Relaxed structures from a DFT study of P substituting for Ni at the (011) twin boundary in MnP-type NiSi

They can include metastable forms and reference structures, such as a clean host or a free molecule. Learned potentials proposed many of the starting structures, and made any amorphous part.

A bicrystal and its third vector (Ni79PSi80), relaxed in r2SCAN:
160
Lattice="5.111 6.4961 0.0048 -5.111 6.4961 0.0094 -0.0128 0.0314 28.8443" pbc="T T T"
Ni 1.278 2.062 0
Ni -1.277 9.206 0.009
Si -0.4 0.738 0.946
Si 0.402 3.988 0.949
Si 0.401 10.485 0.949
Si -0.402 7.236 0.958
Si -2.846 5.515 1.953
Si 2.268 5.517 1.958
Si -2.266 8.765 1.967
Si 2.845 8.762 1.96
Ni -1.218 4.186 2.678
Ni -3.89 7.436 2.695
Ni 1.217 7.436 2.683
Ni -1.217 10.684 2.694
Ni 1.317 3.641 3.069
Ni -1.316 6.885 3.077
Ni 3.798 6.886 3.072
Ni 1.315 10.135 3.068
Si -0.344 2.321 3.834
Si 0.343 5.567 3.842
Si -0.349 8.815 3.849
Si 0.351 12.064 3.844
Si -2.188 3.976 4.783
Si 2.925 3.975 4.787
Si -2.916 7.225 4.798
Si 2.183 7.217 4.786
Ni 1.242 2.681 5.586
Ni -1.24 5.92 5.591
Ni 3.871 5.922 5.579
Ni 1.237 9.171 5.578
Ni -1.32 2.089 5.912
Ni -3.787 5.342 5.929
Ni 1.309 5.335 5.925
Ni -1.315 8.587 5.939
Si 0.369 0.799 6.686
Si -0.376 4.031 6.71
Si 0.358 7.287 6.712
Si -0.36 10.536 6.704
Si -2.179 5.683 7.682
Si 2.901 5.685 7.653
Si -2.909 8.919 7.678
Si 2.184 8.943 7.65
Ni 1.228 4.366 8.431
Ni 3.872 7.661 8.41
Ni -1.229 7.613 8.493
Ni 1.248 10.872 8.462
Ni -1.325 3.802 8.818
Ni 1.316 7.039 8.792
Ni -3.789 7.055 8.797
Ni -1.311 10.272 8.78
Si -0.378 12.255 9.429
Si 0.349 2.489 9.621
Si 0.371 9.004 9.634
Si -0.329 5.727 9.652
Si 2.735 7.797 10.416
Si 2.22 4.056 10.477
Si -2.93 4.252 10.568
Si -2.212 7.315 10.568
Ni -1.238 9.187 11.301
Ni -1.24 2.973 11.385
Ni -3.927 6.126 11.366
Ni 1.46 6.064 11.383
P 3.819 5.914 11.482
Ni 1.369 2.325 11.729
Ni -1.328 5.534 11.764
Ni 1.287 8.957 11.823
Si 0.38 4.283 12.464
Si -0.229 7.42 12.463
Si -0.3 1.156 12.568
Si -0.112 10.737 12.566
Si -3.007 5.818 13.451
Si -2.126 9.084 13.483
Si 2.934 9.071 13.511
Si 2.172 5.811 13.631
Ni -1.307 4.499 14.417
Ni -1.299 7.099 14.419
Ni 1.223 10.354 14.387
Ni 1.276 3.84 14.466
Ni 3.808 7.137 14.521
Ni -3.846 7.751 14.451
Ni 1.251 7.75 14.457
Ni -1.312 10.967 14.642
Si -0.427 2.594 15.429
Si 0.347 5.823 15.424
Si -0.404 9.017 15.448
Si 0.383 12.326 15.408
Si -2.872 4.252 16.371
Si -2.292 7.513 16.409
Si 2.207 4.281 16.468
Si 2.832 7.533 16.467
Ni 1.195 2.349 17.164
Ni -1.26 5.591 17.154
Ni 3.874 5.59 17.162
Ni 1.194 8.841 17.184
Ni -3.813 6.141 17.519
Ni 1.28 6.154 17.547
Ni -1.336 9.396 17.543
Ni -1.347 2.913 17.553
Si -0.366 0.968 18.307
Si 0.319 4.222 18.322
Si -0.388 7.462 18.321
Si 0.332 10.715 18.314
Si -2.218 5.812 19.257
Si 2.896 5.816 19.26
Si -2.947 9.064 19.269
Si 2.161 9.065 19.279
Ni -1.265 3.866 20.058
Ni -3.895 7.113 20.067
Ni 1.212 7.113 20.059
Ni -1.268 10.365 20.064
Ni 1.29 4.45 20.405
Ni -1.346 7.7 20.405
Ni 3.771 7.698 20.399
Ni 1.291 10.949 20.405
Si 0.338 2.501 21.178
Si -0.392 5.754 21.173
Si 0.333 8.999 21.177
Si -0.39 12.247 21.185
Si -2.219 4.109 22.138
Si 2.894 4.11 22.14
Si -2.94 7.355 22.149
Si 2.168 7.357 22.14
Ni -1.264 2.161 22.91
Ni -3.899 5.41 22.911
Ni 1.213 5.41 22.914
Ni -1.264 8.657 22.925
Ni 1.29 2.745 23.259
Ni -1.34 5.992 23.258
Ni 3.771 5.993 23.258
Ni 1.288 9.241 23.259
Si 0.342 0.796 24.054
Si -0.391 4.043 24.051
Si 0.341 7.292 24.055
Si -0.393 10.54 24.065
Si -2.93 5.636 24.997
Si 2.183 5.635 25
Si -2.233 8.883 25.01
Si 2.878 8.884 25.001
Ni 1.216 3.706 25.775
Ni -1.265 6.953 25.784
Ni 3.846 6.954 25.775
Ni 1.214 10.202 25.775
Ni -1.363 4.255 26.154
Ni -3.8 7.504 26.167
Ni 1.313 7.503 26.158
Ni -1.362 10.751 26.168
Si -0.316 2.335 26.88
Si 0.265 5.582 26.884
Si -0.316 8.83 26.894
Si 0.266 12.078 26.883
Si -2.982 4.051 27.889
Si 2.13 4.051 27.894
Si -2.18 7.298 27.902
Si 2.931 7.3 27.894
Ni -1.29 2.741 28.841
Ni -1.29 5.342 28.84
Ni 3.821 5.343 28.841
Ni -3.846 5.991 28.839
Ni 1.265 5.991 28.845
Ni 1.266 8.59 28.847
